Relaxed point defects in TlGaK2Te4 (I-42m)

Each is one defect in a periodic cell, named by the atoms that it adds and removes. Nearby atoms may have rearranged, and its site needn't be the most stable one. Unless it was free, the lattice is the bulk crystal's, which may come from another functional.

One Te vacancy (Ga6K12Te23Tl6, charge +2), loosely relaxed in r2SCAN+rVV10:
47
Lattice="-8.5499 -8.5499 0 -8.5499 8.5499 0 -4.275 4.275 -10.8481" pbc="T T T"
K -8.631 4.327 -10.846
K -12.793 8.402 -10.831
Ga -17.047 8.527 -10.823
Te -18.572 1.546 -9.315
Te -10.087 1.461 -9.306
Te -15.568 -1.485 -9.144
Te -15.668 7.035 -9.08
Te -14.278 2.797 -8.895
Te -11.296 5.756 -8.888
Te -5.902 2.591 -8.836
Tl -17.14 0.079 -7.27
Ga -12.77 4.261 -7.258
K -12.759 0.08 -7.232
Tl -8.617 0.114 -7.236
K -17.16 4.249 -7.234
K -8.639 4.317 -7.235
K -12.675 8.486 -7.239
Ga -4.927 3.573 -6.643
Te -14.295 -2.732 -5.693
Te -14.315 5.803 -5.726
Te -2.796 2.754 -5.462
Te -11.317 2.85 -5.505
Te -15.559 1.497 -5.295
Te -6.975 1.573 -5.345
Te -9.979 7.073 -5.267
Te -9.952 -1.431 -5.228
Ga -17.026 0.017 -3.678
Tl -12.889 4.403 -3.662
K -8.41 -4.21 -3.623
Ga -8.461 0.012 -3.579
K -4.28 -0.047 -3.633
K -12.759 0.089 -3.621
K -8.462 4.354 -3.619
Tl -12.809 -4.077 -3.544
Te -10.052 -7.038 -2.089
Te -9.963 1.572 -2.082
Te -15.561 -1.427 -1.903
Te -7.022 -1.441 -1.898
Te -14.233 2.821 -1.652
Te -5.685 2.843 -1.671
Te -11.234 -2.747 -1.605
Te -11.269 5.762 -1.585
Tl -9.17 8.04 -0.338
K -8.55 -4.321 -0.068
K -12.672 0.035 -0.058
Ga -12.741 -4.27 -0.002
Tl -8.601 0.09 -0.005

One Te vacancy (Ga6K12Te23Tl6, charge +1, atomic moments summing to 0.6 μB), relaxed in r2SCAN+rVV10:
47
Lattice="-8.5499 -8.5499 0 -8.5499 8.5499 0 -4.275 4.275 -10.8481" pbc="T T T"
Tl -12.691 -4.001 -10.846
Tl -12.876 4.37 -10.841
Te -18.584 1.549 -9.305
Te -10.083 1.458 -9.301
Te -15.585 -1.466 -9.139
Te -15.682 7.028 -9.098
Te -5.778 2.717 -8.998
Te -14.288 2.793 -8.884
Te -11.304 5.747 -8.862
K -8.61 4.232 -7.263
K -12.786 8.493 -7.262
Tl -17.159 0.083 -7.249
K -12.775 0.076 -7.232
Tl -8.618 0.097 -7.221
K -17.152 4.228 -7.211
Ga -12.786 4.247 -7.23
Ga -4.79 3.673 -6.857
Te -14.307 -2.771 -5.727
Te -14.331 5.764 -5.686
Te -2.843 2.712 -5.475
Te -11.344 2.809 -5.496
Te -15.577 1.468 -5.278
Te -7.026 1.483 -5.268
Te -10.001 7.054 -5.278
Te -10.004 -1.483 -5.239
K -8.437 -4.246 -3.623
Tl -12.858 -4.13 -3.571
K -4.293 -0.098 -3.62
Ga -17.057 -0.016 -3.62
K -12.818 0.017 -3.62
Ga -8.503 -0.024 -3.598
K -8.518 4.312 -3.631
Tl -12.893 4.362 -3.61
Te -10.069 -7.024 -2.141
Te -10.01 1.528 -2.069
Te -15.588 -1.49 -1.954
Te -7.051 -1.457 -1.879
Te -11.267 -2.768 -1.639
Te -14.297 2.752 -1.625
Te -5.711 2.822 -1.643
Te -11.324 5.728 -1.614
K -8.585 -4.264 -0.075
K -12.682 0.001 -0.079
Ga -12.76 -4.261 -0.002
K -4.237 0.042 -0.027
Ga -12.804 4.224 -0.002
K -8.548 4.216 -0.013

One Ga vacancy (Ga5K12Te24Tl6, charge -3), relaxed in r2SCAN+rVV10:
47
Lattice="-8.5499 -8.5499 0 -8.5499 8.5499 0 -4.275 4.275 -10.8481" pbc="T T T"
Tl -12.932 4.372 -10.791
K -8.656 4.42 -10.841
K -12.737 8.387 -10.847
Ga -17.138 8.464 -10.831
Tl -12.81 -4.06 -10.697
Te -10.068 10.052 -9.358
Te -10.094 1.486 -9.275
Te -5.985 2.568 -9.331
Te -7.119 7.096 -9.211
Te -15.649 7.05 -9.11
Te -11.19 -2.687 -8.899
Te -14.333 2.758 -8.864
Te -11.348 5.733 -8.786
K -8.425 4.182 -7.254
Tl -8.642 8.638 -7.266
K -12.841 -0.156 -7.241
Tl -8.662 0.05 -7.214
K -17.255 4.204 -7.219
Ga -12.848 4.204 -7.169
K -12.864 8.722 -7.243
Te -14.384 5.785 -5.748
Te -11.338 2.705 -5.598
Te -5.944 5.876 -5.533
Te -15.593 1.438 -5.268
Te -2.573 2.541 -5.266
Te -10.026 7.031 -5.278
Te -10.033 -1.527 -5.201
Te -7.053 1.446 -5.217
Tl -12.808 -4.218 -3.96
K -8.439 -4.295 -3.611
K -12.906 -0.065 -3.625
K -4.244 -0.09 -3.583
Ga -8.535 -0.043 -3.599
K -8.497 4.365 -3.601
Tl -12.532 4.646 -3.586
Ga -8.499 8.477 -3.573
Te -10.06 1.507 -2.059
Te -10.013 -7.074 -2.024
Te -15.627 -1.47 -1.809
Te -7.092 -1.462 -1.839
Te -5.727 2.809 -1.787
Te -14.22 2.862 -1.802
Te -11.332 -2.808 -1.724
Te -11.165 5.928 -1.194
Ga -4.27 4.26 -0.121
K -8.528 -4.39 -0.029
K -12.881 0.086 -0.025

One Ga vacancy (Ga5K12Te24Tl6, charge -1), relaxed in r2SCAN+rVV10:
47
Lattice="-8.5499 -8.5499 0 -8.5499 8.5499 0 -4.275 4.275 -10.8481" pbc="T T T"
K -12.976 0.171 -10.831
K -8.728 4.427 -10.83
Tl -12.951 4.408 -10.723
Ga -8.537 -0.001 -10.506
Te -11.124 -2.576 -9.366
Te -5.964 2.577 -9.353
Te -10.049 10.045 -9.403
Te -7.079 7.071 -9.263
Te -10.102 1.551 -9.079
Te -15.598 7.059 -8.922
Te -14.302 2.785 -8.758
Te -11.339 5.743 -8.735
Tl -8.618 8.614 -7.349
K -12.702 -0.043 -7.248
K -8.516 4.153 -7.234
K -17.256 4.302 -7.236
K -12.836 8.7 -7.214
Tl -8.622 0.09 -7.062
Ga -12.797 4.227 -7.078
Te -5.577 5.575 -6.173
Te -14.351 5.799 -5.672
Te -15.537 1.421 -5.377
Te -11.323 2.756 -5.438
Te -9.979 6.986 -5.372
Te -11.055 -6.036 -5.249
Te -10.013 -1.523 -5.128
Te -7.021 1.468 -5.109
Tl -4.33 4.329 -3.998
K -12.962 -0.18 -3.678
K -8.38 4.419 -3.662
Ga -8.483 8.482 -3.729
K -8.307 -4.244 -3.619
K -4.303 -0.228 -3.613
Ga -8.525 -0.031 -3.509
Tl -12.871 4.365 -3.425
Te -10.171 -6.92 -2.527
Te -10.082 1.525 -2.017
Te -15.699 -1.384 -1.883
Te -5.718 2.809 -1.852
Te -11.35 -2.838 -1.845
Te -7.094 -1.455 -1.762
Te -14.383 2.673 -1.044
Te -11.214 5.848 -1.043
Ga -4.254 4.252 -0.187
Tl -0.414 0.405 -0.136
K -12.617 -0.125 -0.015
K -8.431 4.074 -0.007

One Ga vacancy (Ga5K12Te24Tl6, charge -2, atomic moments summing to 0.6 μB), relaxed in r2SCAN+rVV10:
47
Lattice="-8.5499 -8.5499 0 -8.5499 8.5499 0 -4.275 4.275 -10.8481" pbc="T T T"
Tl -12.913 -4.027 -10.812
Ga -8.594 -0.062 -10.77
Tl -12.931 4.379 -10.788
K -8.648 4.409 -10.845
Te -5.952 2.538 -9.368
Te -10.074 10.036 -9.348
Te -10.106 1.508 -9.238
Te -7.094 7.081 -9.198
Te -15.684 7.042 -9.069
Te -11.284 -2.721 -8.894
Te -14.329 2.773 -8.855
Te -11.338 5.727 -8.788
K -8.426 4.175 -7.259
Tl -8.633 8.623 -7.286
K -12.801 -0.051 -7.242
Tl -8.674 0.068 -7.18
K -17.266 4.216 -7.207
Ga -12.842 4.221 -7.163
K -12.853 8.707 -7.233
Te -14.396 5.793 -5.748
Te -14.342 -2.713 -5.649
Te -11.338 2.75 -5.557
Te -15.575 1.445 -5.324
Te -9.996 7.001 -5.308
Te -10.03 -1.514 -5.176
Te -7.04 1.452 -5.209
Te -2.558 2.527 -5.198
Tl -12.793 -4.218 -3.869
Ga -8.479 8.479 -3.654
K -8.372 -4.26 -3.61
K -4.28 -0.15 -3.595
K -12.88 -0.017 -3.625
Ga -8.523 -0.029 -3.582
K -8.478 4.333 -3.623
Tl -12.652 4.593 -3.55
Te -10.043 -7.039 -2.194
Te -10.057 1.518 -2.051
Te -15.622 -1.457 -1.899
Te -7.086 -1.456 -1.826
Te -5.721 2.811 -1.775
Te -11.331 -2.802 -1.702
Te -14.266 2.817 -1.643
Te -11.199 5.887 -1.205
Ga -4.262 4.25 -0.101
K -8.57 -4.332 -0.022
K -12.839 0.024 -0.013
K -8.47 4.092 -0.008

One Tl vacancy (Ga6K12Te24Tl5, charge -3), relaxed in r2SCAN+rVV10:
47
Lattice="-8.5499 -8.5499 0 -8.5499 8.5499 0 -4.275 4.275 -10.8481" pbc="T T T"
K -8.209 4.317 -10.843
Tl -12.9 4.361 -10.84
Ga -8.52 8.507 -10.817
K -12.833 8.691 -10.846
Te -10.068 1.518 -9.395
Te -18.601 1.508 -9.285
Te -15.624 7.071 -9.16
Te -15.642 -1.456 -9.04
Te -14.296 2.768 -8.871
Te -11.317 5.745 -8.851
Te -11.232 -2.733 -8.815
Te -5.822 2.694 -8.84
Ga -4.263 4.253 -7.464
Tl -8.647 0.111 -7.263
K -12.761 -0.01 -7.242
Tl -17.211 0.118 -7.153
K -17.148 4.243 -7.231
Ga -12.794 4.231 -7.235
K -8.54 4.207 -7.238
K -12.808 8.604 -7.232
Te -5.764 5.761 -5.766
Te -14.325 5.773 -5.702
Te -2.848 2.837 -5.625
Te -11.334 2.781 -5.523
Te -10.002 -1.511 -5.242
Te -15.592 1.447 -5.187
Te -7.041 1.442 -5.213
Te -10.01 7.046 -5.207
Tl -12.903 -4.188 -3.671
K -8.568 -4.315 -3.624
K -12.879 -0.139 -3.625
Ga -8.523 -0.049 -3.612
K -4.237 0.014 -3.617
K -8.413 4.332 -3.622
Tl -12.88 4.359 -3.618
Ga -8.521 8.508 -3.384
Te -10.058 1.505 -2.055
Te -1.545 1.544 -2.113
Te -7 6.997 -1.92
Te -7.057 -1.496 -1.843
Te -14.289 2.762 -1.689
Te -11.298 5.744 -1.66
Te -11.305 -2.838 -1.602
Te -5.721 2.757 -1.62
K -8.578 -4.614 0
K -12.965 0.016 -0.008
Ga -12.79 4.234 -0.046

One Tl vacancy (Ga6K12Te24Tl5, charge -2, atomic moments summing to 0.6 μB), relaxed in r2SCAN+rVV10:
47
Lattice="-8.5499 -8.5499 0 -8.5499 8.5499 0 -4.275 4.275 -10.8481" pbc="T T T"
K -12.829 -0.309 -10.837
K -17.198 4.31 -10.826
K -8.264 4.285 -10.834
Ga -8.52 8.507 -10.803
K -12.853 8.654 -10.82
Te -10.07 1.508 -9.385
Te -18.601 1.505 -9.276
Te -15.62 7.075 -9.16
Te -7.071 7.069 -9.069
Te -14.288 2.771 -8.884
Te -11.316 5.736 -8.869
Te -11.248 -2.76 -8.778
Te -5.789 2.709 -8.804
Ga -4.255 4.244 -7.405
Tl -8.644 0.103 -7.264
K -12.766 -0.011 -7.235
Tl -17.18 0.09 -7.204
K -17.138 4.246 -7.226
Ga -12.786 4.228 -7.244
K -8.533 4.209 -7.23
K -12.803 8.591 -7.228
Te -14.308 -2.784 -5.668
Te -14.321 5.771 -5.711
Te -11.332 2.781 -5.522
Te -2.818 2.807 -5.545
Te -10.026 7.035 -5.272
Te -10.006 -1.507 -5.249
Te -15.581 1.463 -5.249
Te -7.044 1.45 -5.231
K -8.519 -4.277 -3.621
Tl -12.87 -4.216 -3.638
K -12.87 -0.102 -3.608
Ga -8.518 -0.047 -3.623
K -4.278 -0.029 -3.625
K -8.453 4.325 -3.61
Tl -12.883 4.356 -3.632
Ga -8.542 8.525 -3.579
Te -10.057 1.504 -2.062
Te -1.502 1.496 -2.132
Te -7.055 -1.495 -1.853
Te -7.146 7.142 -1.867
Te -14.283 2.761 -1.692
Te -11.307 5.74 -1.67
Te -11.323 -2.827 -1.594
Te -5.731 2.777 -1.615
Tl -8.622 0.083 -0.01
Ga -12.792 4.235 -0.044

One interstitial K atom (Ga6K13Te24Tl6, charge +1), relaxed in r2SCAN+rVV10:
49
Lattice="-8.5499 -8.5499 0 -8.5499 8.5499 0 -4.275 4.275 -10.8481" pbc="T T T"
K -12.942 0.078 -10.838
Tl -13.008 4.301 -10.84
K -8.551 4.304 -10.83
K -12.964 8.312 -10.846
Ga -8.504 8.498 -10.846
Te -10.151 10.058 -9.471
Te -10.114 1.532 -9.317
Te -15.612 -1.479 -9.165
Te -11.355 -2.807 -9.054
Te -5.777 2.738 -9.07
Te -15.712 7.089 -9.113
Te -14.423 2.81 -8.852
Te -11.358 5.733 -8.826
Ga -4.152 4.088 -7.45
K -12.961 8.702 -7.427
K -12.844 0.036 -7.289
K -8.481 4.066 -7.337
Ga -12.923 4.27 -7.256
K -17.259 4.427 -7.291
Tl -8.769 0.045 -7.246
Tl -8.873 8.484 -7.086
Te -5.66 5.609 -5.956
Te -14.329 5.952 -5.682
Te -2.769 2.672 -5.566
Te -15.501 2.082 -5.512
Te -11.422 2.879 -5.496
Te -10.207 -1.452 -5.261
Te -7.14 1.41 -5.284
K -10.979 6.299 -5.314
Te -8.075 7.158 -4.114
Ga -17.199 1.079 -3.938
K -13.185 -0.067 -3.652
Tl -4.384 4.307 -3.722
K -8.584 -4.006 -3.617
Ga -8.631 -0.055 -3.632
Tl -13.172 4.258 -3.568
K -4.444 0.165 -3.519
K -8.495 3.941 -3.452
Te -10.207 1.407 -2.069
Te -10.144 -6.823 -1.972
Te -7.11 -1.415 -1.883
Te -11.402 -2.805 -1.724
Te -5.737 2.765 -1.659
Te -11.402 5.709 -1.694
Te -14.428 2.747 -1.547
Te -6.927 6.674 -1.39
Tl -0.097 0.048 -0.167
Ga -4.312 -4.283 0.001
K -12.757 0.012 -0.004

One interstitial K atom (Ga6K13Te24Tl6, charge +2, atomic moments summing to 0.6 μB), loosely relaxed in r2SCAN+rVV10:
49
Lattice="-8.5499 -8.5499 0 -8.5499 8.5499 0 -4.275 4.275 -10.8481" pbc="T T T"
K -12.938 0.079 -10.842
K -16.996 4.319 -10.837
Tl -12.981 4.312 -10.847
K -8.59 4.298 -10.836
K -12.984 8.308 -10.846
Ga -8.505 8.492 -10.847
Te -10.17 10.098 -9.509
Te -10.126 1.529 -9.333
Te -7.078 7.063 -9.167
Te -5.772 2.775 -9.058
Te -15.713 7.096 -9.117
Te -11.368 -2.8 -9.002
Te -14.401 2.813 -8.874
Te -11.355 5.751 -8.822
Ga -4.162 4.108 -7.447
K -13 8.7 -7.413
K -12.856 0.031 -7.288
Tl -8.774 0.056 -7.255
K -8.512 4.068 -7.349
Ga -12.922 4.274 -7.263
K -17.23 4.415 -7.288
Tl -8.938 8.464 -7.137
Te -5.725 5.644 -5.866
Te -14.351 5.927 -5.676
Te -2.808 2.712 -5.56
Te -15.481 2.018 -5.523
Te -11.42 2.879 -5.501
Te -10.179 -1.461 -5.273
Te -7.148 1.404 -5.292
K -11 6.324 -5.328
Te -8.064 7.101 -4.101
Ga -17.149 1.05 -3.941
Tl -4.405 4.318 -3.673
K -8.563 -4.019 -3.621
Ga -8.625 -0.056 -3.624
K -13.084 -0.019 -3.641
Tl -13.144 4.265 -3.578
K -4.484 0.124 -3.53
K -8.513 3.911 -3.458
Te -10.193 1.415 -2.056
Te -10.143 -6.867 -2.034
Te -7.109 -1.431 -1.88
Te -11.396 -2.818 -1.709
Te -5.744 2.76 -1.654
Te -11.391 5.73 -1.701
Te -14.413 2.755 -1.579
Te -6.867 6.669 -1.353
Tl -0.078 0.079 -0.159
Ga -4.309 -4.279 -0.004

One interstitial Ga atom (Ga7K12Te24Tl6, charge +3), loosely relaxed in r2SCAN+rVV10:
49
Lattice="-8.5499 -8.5499 0 -8.5499 8.5499 0 -4.275 4.275 -10.8481" pbc="T T T"
K -16.842 4.318 -10.842
Tl -12.902 4.35 -10.807
Ga -17.052 8.469 -10.792
Tl -13.803 -3.224 -10.702
Ga -11.637 11.631 -10.158
Te -10.006 1.451 -9.231
Te -7.152 7.132 -9.177
Te -9.926 9.908 -9.18
Te -15.601 7.032 -9.062
Te -11.273 -3.029 -8.966
Te -5.519 2.743 -9.018
Te -14.263 2.75 -8.826
Te -11.301 5.687 -8.809
K -12.675 0.029 -7.199
Tl -8.585 0.019 -7.178
K -8.604 4.109 -7.2
K -17.017 4.224 -7.159
Ga -12.758 4.185 -7.166
Ga -4.257 4.222 -7.185
K -12.771 8.462 -7.164
Tl -16.985 -0.099 -6.927
Te -5.789 5.773 -5.761
Te -14.292 5.733 -5.652
Te -11.245 -5.829 -5.393
Te -11.335 2.755 -5.419
Te -10.02 -1.527 -5.233
Te -7.034 1.445 -5.227
Te -15.504 1.445 -5.089
Te -10.007 6.952 -5.127
Tl -12.942 -4.137 -3.64
K -8.364 -4.14 -3.624
K -4.424 -0.199 -3.633
K -12.773 -0.04 -3.557
Ga -8.535 -0.033 -3.592
K -8.515 4.2 -3.578
Tl -12.892 4.325 -3.56
Ga -8.595 8.573 -3.552
Te -1.791 1.761 -2.549
Te -10.048 1.492 -2.039
Te -7.09 -1.463 -1.87
Te -7.119 7.091 -1.86
Te -11.326 -2.784 -1.688
Te -5.763 2.771 -1.719
Te -14.327 2.75 -1.591
Te -11.302 5.717 -1.564
Ga -4.262 4.243 -0.175
K -8.512 -4.022 -0.018
K -4.47 -0.046 -0.038
K -8.603 4.008 -0.006

One interstitial Ga atom (Ga7K12Te24Tl6, charge +1), relaxed in r2SCAN+rVV10:
49
Lattice="-8.5499 -8.5499 0 -8.5499 8.5499 0 -4.275 4.275 -10.8481" pbc="T T T"
K -12.862 0.029 -10.823
Ga -8.545 0.001 -10.773
Tl -12.907 -4.113 -10.737
Te -10.137 10.097 -9.38
Te -10.094 1.546 -9.272
Te -15.613 7.102 -9.088
Te -7.17 7.083 -9.09
Te -14.608 2.552 -8.992
Te -5.758 2.814 -8.871
Te -11.312 -2.737 -8.805
Te -11.382 5.709 -8.723
Ga -13.096 3.921 -7.474
Tl -17.182 0.253 -7.266
K -12.798 8.728 -7.294
Ga -12.79 -4.284 -7.203
K -12.84 0.02 -7.236
Tl -8.626 0.14 -7.234
K -8.471 4.208 -7.247
K -17.145 4.292 -7.239
Ga -11.501 5.627 -6.089
Te -14.321 -2.75 -5.674
Te -14.219 5.862 -5.708
Te -11.321 -5.739 -5.511
Te -11.432 2.93 -5.515
Te -10.031 -1.458 -5.315
Te -7.015 1.499 -5.291
Te -15.571 1.561 -5.192
Te -9.788 7.225 -5.022
Ga -8.523 0.014 -3.654
Tl -12.846 -4.158 -3.618
K -8.634 -4.21 -3.6
K -12.858 -0.109 -3.593
K -4.259 0.074 -3.586
K -8.35 4.336 -3.58
Tl -13.106 4.404 -3.419
Ga -16.863 0.246 -3.316
Te -10.127 1.631 -2.316
Te -7.05 -1.513 -2.068
Te -10.071 -6.951 -1.932
Te -15.578 -1.442 -1.71
Te -5.74 2.789 -1.657
Te -11.332 -2.771 -1.618
Te -11.35 5.754 -1.591
Te -14.369 2.763 -1.52
Tl -8.711 0.09 -0.119
K -4.328 0.02 -0.001
K -12.731 0.098 -0.009
K -8.618 4.128 -0.04
Ga -4.277 4.26 -0.017

One interstitial Ga atom (Ga7K12Te24Tl6, charge +2, atomic moments summing to 0.6 μB), loosely relaxed in r2SCAN+rVV10:
49
Lattice="-8.5499 -8.5499 0 -8.5499 8.5499 0 -4.275 4.275 -10.8481" pbc="T T T"
K -12.8 0.194 -10.847
K -16.833 4.257 -10.844
Tl -12.899 4.342 -10.75
Ga -17.031 8.47 -10.77
Tl -5.387 5.346 -10.599
Ga -11.699 11.688 -10.244
Te -9.987 9.952 -9.288
Te -9.991 1.436 -9.191
Te -11.246 -3.014 -9.092
Te -5.541 2.672 -9.078
Te -7.154 7.145 -9.11
Te -15.58 7.022 -9.042
Te -14.276 2.733 -8.788
Te -11.297 5.696 -8.767
Ga -4.208 4.204 -7.261
K -12.671 0.037 -7.182
K -8.583 4.121 -7.183
K -17.048 4.25 -7.162
K -12.796 8.47 -7.159
Tl -8.547 0.007 -7.143
Ga -12.768 4.186 -7.144
Tl -17.09 0.052 -6.964
Te -14.32 -2.776 -5.859
Te -14.29 5.723 -5.617
Te -2.763 2.756 -5.534
Te -11.323 2.764 -5.408
Te -10.01 -1.535 -5.21
Te -7.017 1.453 -5.191
Te -15.504 1.487 -5.081
Te -10.023 6.982 -5.134
Tl -4.383 4.385 -3.727
K -8.368 -4.179 -3.601
K -4.374 -0.198 -3.605
K -12.786 -0.041 -3.569
Ga -8.523 -0.041 -3.576
K -8.541 4.244 -3.576
Tl -12.867 4.325 -3.512
Ga -8.575 8.562 -3.549
Te -1.718 1.708 -2.495
Te -10.034 1.473 -2.009
Te -7.083 7.061 -1.928
Te -7.097 -1.464 -1.834
Te -11.323 -2.824 -1.718
Te -5.758 2.77 -1.75
Te -14.287 2.743 -1.551
Te -11.298 5.737 -1.531
Ga -4.237 4.204 -0.174
K -4.495 -0.022 -0.003
K -8.552 3.998 -0.002

One interstitial Tl atom (Ga6K12Te24Tl7, charge +3), relaxed in r2SCAN+rVV10:
49
Lattice="-8.5499 -8.5499 0 -8.5499 8.5499 0 -4.275 4.275 -10.8481" pbc="T T T"
Ga -8.578 -0.038 -10.833
K -17.062 4.306 -10.79
Tl -12.964 4.328 -10.823
K -12.925 8.468 -10.785
Te -15.563 -1.45 -9.279
Te -10.115 1.52 -9.349
Te -10.088 10.05 -9.278
Te -15.731 7.06 -9.073
Te -5.86 2.757 -9.043
Te -14.435 2.78 -8.878
Te -11.471 -2.762 -8.841
Te -11.423 5.759 -8.76
Tl -16.792 0.376 -7.409
K -8.592 3.992 -7.381
Ga -4.279 4.045 -7.444
K -12.664 0.256 -7.267
Ga -13.019 4.242 -7.255
K -13.073 8.68 -7.311
Tl -8.748 0.085 -7.238
K -17.298 4.315 -7.234
Te -14.16 -2.538 -5.779
Te -14.528 5.829 -5.677
Te -2.958 2.773 -5.535
Te -11.426 3.079 -5.42
Tl -11.302 6.266 -5.421
Te -8.319 6.668 -5.319
Te -10.163 -1.438 -5.248
Te -7.201 1.504 -5.248
Te -15.432 1.741 -5.237
K -8.692 -4.201 -3.606
Ga -8.66 0.004 -3.591
Tl -4.4 4.363 -3.588
Ga -16.55 0.118 -3.484
K -12.82 0.057 -3.541
K -4.56 0.104 -3.539
Tl -13.283 4.365 -3.47
K -8.553 4.069 -3.33
Te -1.49 1.311 -2.361
Te -10.155 1.497 -1.961
Te -7.177 -1.454 -1.885
Te -11.365 -2.757 -1.687
Te -15.469 -1.477 -1.667
Te -11.444 5.744 -1.683
Te -5.785 2.817 -1.623
Te -14.437 2.715 -1.526
Tl -8.698 -8.389 -0.065
Ga -12.804 -4.26 -0.035
K -8.632 -4.245 -0.041
K -4.328 0.05 -0.031

One interstitial Tl atom (Ga6K12Te24Tl7, charge +1), loosely relaxed in r2SCAN+rVV10:
49
Lattice="-8.5499 -8.5499 0 -8.5499 8.5499 0 -4.275 4.275 -10.8481" pbc="T T T"
Ga -8.576 -0.003 -10.821
K -12.921 0.088 -10.826
Tl -13.006 4.256 -10.838
K -8.552 4.298 -10.829
K -12.957 8.292 -10.837
Te -10.173 10.052 -9.512
Te -10.099 1.541 -9.283
Te -7.075 7.066 -9.173
Te -11.348 -2.809 -9.056
Te -15.697 7.093 -9.083
Te -5.761 2.731 -9.046
Te -14.458 2.781 -8.848
Te -11.378 5.722 -8.823
Ga -4.15 4.109 -7.438
K -12.917 8.695 -7.372
K -12.834 0.013 -7.291
K -8.468 4.09 -7.314
Ga -12.984 4.267 -7.271
K -17.264 4.42 -7.285
Tl -8.72 0.08 -7.211
Tl -8.893 8.492 -7.112
Te -5.657 5.621 -5.924
Te -14.367 5.943 -5.683
Te -15.491 2.088 -5.468
Te -2.741 2.689 -5.54
Te -11.445 2.929 -5.507
Tl -11 6.199 -5.505
Te -10.184 -1.425 -5.246
Te -7.102 1.429 -5.234
Te -8.192 7.179 -4.161
Ga -17.323 1.119 -4.005
Tl -4.381 4.304 -3.704
K -8.587 -3.999 -3.593
K -13.21 -0.067 -3.635
Ga -8.61 -0.038 -3.605
K -4.317 0.083 -3.543
K -8.558 3.968 -3.464
Tl -13.181 4.313 -3.533
Te -10.196 1.405 -2.043
Te -10.129 -6.794 -1.926
Te -7.079 -1.421 -1.885
Te -11.405 -2.802 -1.712
Te -5.741 2.732 -1.69
Te -11.387 5.71 -1.675
Te -14.414 2.757 -1.528
Te -6.96 6.667 -1.451
Tl -8.643 8.582 -0.167
K -12.767 0.007 -0.006
Ga -4.248 4.205 -0.018

One interstitial Tl atom (Ga6K12Te24Tl7, charge +2, atomic moments summing to 0.6 μB), relaxed in r2SCAN+rVV10:
49
Lattice="-8.5499 -8.5499 0 -8.5499 8.5499 0 -4.275 4.275 -10.8481" pbc="T T T"
Ga -8.575 -0.018 -10.813
K -12.919 0.092 -10.832
Tl -13.01 4.249 -10.832
K -17.02 4.295 -10.838
K -8.564 4.301 -10.829
K -12.975 8.261 -10.841
Te -10.201 10.063 -9.56
Te -10.103 1.538 -9.297
Te -7.076 7.077 -9.185
Te -15.697 7.09 -9.068
Te -11.335 -2.793 -9.049
Te -5.752 2.758 -9.045
Te -14.455 2.771 -8.847
Te -11.367 5.716 -8.797
Ga -4.138 4.131 -7.455
K -12.93 8.693 -7.372
K -12.812 0.022 -7.296
K -8.48 4.068 -7.32
Ga -12.974 4.246 -7.272
K -17.251 4.412 -7.274
Tl -8.736 0.088 -7.215
Tl -8.935 8.482 -7.159
Te -5.695 5.647 -5.899
Te -14.355 5.918 -5.676
Te -15.466 2.038 -5.45
Te -2.764 2.726 -5.546
Te -11.435 2.933 -5.489
Tl -11.026 6.184 -5.476
Te -10.178 -1.434 -5.25
Te -7.1 1.415 -5.244
Te -8.17 7.18 -4.193
Ga -17.344 1.14 -4.017
Tl -4.399 4.323 -3.689
K -8.581 -3.99 -3.584
Ga -8.599 -0.051 -3.61
K -13.108 -0.033 -3.617
K -4.354 0.079 -3.543
K -8.556 3.943 -3.477
Tl -13.179 4.309 -3.509
Te -10.183 1.397 -2.039
Te -10.155 -6.806 -1.944
Te -7.078 -1.423 -1.869
Te -11.404 -2.797 -1.712
Te -5.754 2.74 -1.695
Te -11.38 5.711 -1.659
Te -14.416 2.744 -1.524
Te -6.953 6.678 -1.464
Tl -0.087 0.07 -0.163
Ga -4.247 4.204 -0.036

Te in place of one K atom (Ga6K11Te25Tl6, charge +1), loosely relaxed in r2SCAN+rVV10:
48
Lattice="-8.5499 -8.5499 0 -8.5499 8.5499 0 -4.275 4.275 -10.8481" pbc="T T T"
Te -12.902 0.232 -9.704
Te -10.097 1.411 -9.44
Te -15.499 -1.264 -9.285
Te -18.614 1.544 -9.298
Te -15.621 7.014 -9.175
Te -14.123 2.752 -9.043
Te -11.424 -2.771 -8.937
Te -5.797 2.773 -8.949
Te -11.214 5.747 -8.9
Tl -8.675 -0.065 -7.253
Ga -12.585 4.177 -7.258
K -8.533 4.192 -7.266
Ga -4.338 4.241 -7.272
K -12.789 8.555 -7.314
Tl -17.104 0.181 -7.242
K -17.178 4.208 -7.149
K -12.739 -0.092 -6.578
Te -14.277 5.653 -5.849
Te -5.868 5.716 -5.682
Te -2.855 2.803 -5.572
Te -11.251 2.749 -5.476
Te -7.05 1.421 -5.373
Te -9.973 7.036 -5.396
Te -9.965 -1.591 -5.19
Te -15.612 1.504 -5.179
K -4.303 -0.089 -3.764
Ga -8.468 -0.015 -3.667
Tl -12.942 4.293 -3.669
Tl -12.89 -4.197 -3.648
K -8.471 4.292 -3.648
Ga -8.571 8.472 -3.648
K -12.875 -0.067 -3.434
K -8.55 -4.279 -3.18
Te -1.6 1.433 -2.155
Te -10.027 1.524 -2.138
Te -6.997 -1.436 -1.958
Te -7.129 7.061 -1.887
Te -11.353 -2.749 -1.695
Te -14.324 2.733 -1.689
Te -5.765 2.799 -1.676
Te -11.34 5.695 -1.706
Tl -8.446 0.225 -0.15
Ga -12.861 -4.195 -0.101
K -4.2 0.04 -0.108
Tl -0.165 0.108 -0.081
Ga -12.762 4.136 -0.121
K -12.842 0.022 0
K -8.581 4.28 -0.046
